Relaxed structures: BaSr2Sb2

In BaSr2Sb2, every Sb atom was replaced by As or Bi. Each began in the structure of BaSr2Sb2, and the atoms and the lattice relaxed within its symmetry.

BaSr2Sb2 (P-3m1), relaxed in HSE06 (VASP) (doubtful: two programs disagree under PBEsol):
{"group": "P-3m1", "cell": {"a": 5.444, "c": 8.337}, "sites": [["Ba", "1a", 0, 0, 0], ["Sb", "2d", "1/3", "2/3", 0.7634], ["Sr", "2d", "1/3", "2/3", 0.3504]]}

BaSr2Sb2 (P-3m1), relaxed in PBEsol (GPAW) (doubtful: two programs disagree under PBEsol):
{"group": "P-3m1", "cell": {"a": 5.47, "c": 7.813}, "sites": [["Ba", "1a", 0, 0, 0], ["Sb", "2d", "1/3", "2/3", 0.7714], ["Sr", "2d", "1/3", "2/3", 0.34]]}

BaSr2Sb2 (P-3m1), relaxed in r2SCAN (VASP) (doubtful: two programs disagree under PBEsol):
{"group": "P-3m1", "cell": {"a": 5.45, "c": 8.363}, "sites": [["Ba", "1a", 0, 0, 0], ["Sb", "2d", "1/3", "2/3", 0.7626], ["Sr", "2d", "1/3", "2/3", 0.3509]]}

BaSr2Sb2 (P-3m1), relaxed in revPBE0 (VASP):
{"group": "P-3m1", "cell": {"a": 5.464, "c": 8.463}, "sites": [["Ba", "1a", 0, 0, 0], ["Sb", "2d", "1/3", "2/3", 0.7618], ["Sr", "2d", "1/3", "2/3", 0.3518]]}

BaSr2As2 (P-3m1), relaxed in revPBE0 (VASP):
{"group": "P-3m1", "cell": {"a": 5.136, "c": 8.146}, "sites": [["As", "2d", "1/3", "2/3", 0.7566], ["Ba", "1a", 0, 0, 0], ["Sr", "2d", "1/3", "2/3", 0.3517]]}

BaSr2Bi2 (P-3m1), relaxed in HSE06 (VASP) (doubtful: two programs disagree under PBEsol):
{"group": "P-3m1", "cell": {"a": 5.53, "c": 8.43}, "sites": [["Ba", "1a", 0, 0, 0], ["Bi", "2d", "1/3", "2/3", 0.7665], ["Sr", "2d", "1/3", "2/3", 0.3505]]}

BaSr2Bi2 (P-3m1), relaxed in PBEsol (GPAW) (doubtful: two programs disagree under PBEsol):
{"group": "P-3m1", "cell": {"a": 5.573, "c": 7.893}, "sites": [["Ba", "1a", 0, 0, 0], ["Bi", "2d", "1/3", "2/3", 0.7749], ["Sr", "2d", "1/3", "2/3", 0.3397]]}

BaSr2Bi2 (P-3m1), relaxed in r2SCAN (VASP) (doubtful: two programs disagree under PBEsol):
{"group": "P-3m1", "cell": {"a": 5.526, "c": 8.467}, "sites": [["Ba", "1a", 0, 0, 0], ["Bi", "2d", "1/3", "2/3", 0.7652], ["Sr", "2d", "1/3", "2/3", 0.3513]]}

BaSr2Bi2 (P-3m1), relaxed in revPBE0 (VASP):
{"group": "P-3m1", "cell": {"a": 5.55, "c": 8.566}, "sites": [["Ba", "1a", 0, 0, 0], ["Bi", "2d", "1/3", "2/3", 0.7649], ["Sr", "2d", "1/3", "2/3", 0.352]]}

BaSr2Bi2 (P-3m1), held on the lattice of BaSr2Sb2, relaxed in HSE06 (VASP) (doubtful: two programs disagree under PBEsol):
{"group": "P-3m1", "cell": {"a": 5.444, "c": 8.337}, "sites": [["Ba", "1a", 0, 0, 0], ["Bi", "2d", "1/3", "2/3", 0.7687], ["Sr", "2d", "1/3", "2/3", 0.3513]]}

BaSr2Bi2 (P-3m1), held on the lattice of BaSr2Sb2, relaxed in PBEsol (GPAW) (doubtful: two programs disagree under PBEsol):
{"group": "P-3m1", "cell": {"a": 5.458, "c": 7.868}, "sites": [["Ba", "1a", 0, 0, 0], ["Bi", "2d", "1/3", "2/3", 0.7761], ["Sr", "2d", "1/3", "2/3", 0.3426]]}

BaSr2Bi2 (P-3m1), held on the lattice of BaSr2Sb2, relaxed in r2SCAN (VASP) (doubtful: two programs disagree under PBEsol):
{"group": "P-3m1", "cell": {"a": 5.45, "c": 8.364}, "sites": [["Ba", "1a", 0, 0, 0], ["Bi", "2d", "1/3", "2/3", 0.7674], ["Sr", "2d", "1/3", "2/3", 0.3518]]}

BaSr2Bi2 (P-3m1), held on the lattice of BaSr2Sb2, relaxed in revPBE0 (VASP):
{"group": "P-3m1", "cell": {"a": 5.464, "c": 8.462}, "sites": [["Ba", "1a", 0, 0, 0], ["Bi", "2d", "1/3", "2/3", 0.7674], ["Sr", "2d", "1/3", "2/3", 0.3526]]}
